Relaxed surfaces of ZnGa2S4 (I-4)

Miller indices refer to the conventional cell with roughly a = 5.2 Å, c = 10.3 Å. A slab's termination, or an adsorbate's site, needn't be the most stable one. Unless it was free, the lattice is the bulk crystal's, which may come from another functional.

A (100) slab (8 Ga, 16 S and 4 Zn atoms), relaxed in r2SCAN+rVV10:
28
Lattice="5.244 0 0 0 10.2733 0 0 0 24.5744" pbc="T T F"
S 3.87 1.172 6.764
S 1.344 3.948 6.881
Ga 2.656 2.5 7.992
Zn 4.947 0.394 8.501
Ga 0.326 4.729 8.613
S 1.367 1.397 9.645
S 3.881 3.762 9.619
S 1.326 6.512 9.56
S 3.876 8.915 9.603
Ga 2.588 10.267 10.931
Zn 2.657 5.177 10.982
Ga 5.23 7.714 10.982
S 3.943 1.353 12.194
S 1.254 3.805 12.262
S 1.368 8.941 12.313
S 3.923 6.49 12.38
Zn 5.209 0.041 13.592
Ga 2.636 2.577 13.593
Ga 0.034 5.131 13.644
S 1.255 6.534 14.93
S 1.296 1.375 15.014
S 3.99 3.779 14.972
S 3.985 8.899 14.956
Ga 2.296 9.865 15.961
Zn 2.919 5.53 16.073
Ga 5.21 7.636 16.583
S 1.278 9.084 17.694
S 3.996 6.309 17.811

A (100) slab (12 Ga, 24 S and 6 Zn atoms), relaxed in r2SCAN+rVV10 with the first 18 atoms held:
42
Lattice="5.244 0 0 0 10.2733 0 0 0 29.8184" pbc="T T F"
S 3.957 1.359 12.214
S 1.238 3.777 12.263
S 1.384 8.914 12.311
S 3.909 6.496 12.36
Zn 0 0 13.598
Ga 2.622 2.568 13.598
Ga 0 5.137 13.598
S 1.335 6.496 14.836
S 4.006 3.777 14.933
S 3.86 8.914 14.885
S 1.287 1.359 14.982
Ga 2.622 0 16.22
Zn 2.622 5.137 16.22
Ga 0 7.705 16.22
S 3.957 1.359 17.458
S 1.238 3.777 17.507
S 3.909 6.496 17.604
S 1.384 8.914 17.555
S 3.871 1.163 6.766
S 1.343 3.934 6.883
Ga 2.654 2.485 7.996
Zn 4.95 0.39 8.505
Ga 0.321 4.714 8.612
S 3.88 3.749 9.622
S 1.325 6.498 9.552
S 3.873 8.917 9.604
S 1.368 1.388 9.654
Ga 2.605 0.002 10.95
Zn 2.64 5.156 10.98
Ga 5.237 7.714 10.965
Zn 5.226 0.019 18.838
Ga 2.629 2.578 18.853
Ga 0.017 5.138 18.869
S 3.993 3.781 20.215
S 1.254 6.524 20.165
S 3.986 8.886 20.196
S 1.297 1.361 20.267
Ga 2.301 9.85 21.207
Zn 2.916 5.526 21.314
Ga 5.212 7.622 21.822
S 1.279 9.07 22.936
S 3.995 6.3 23.052
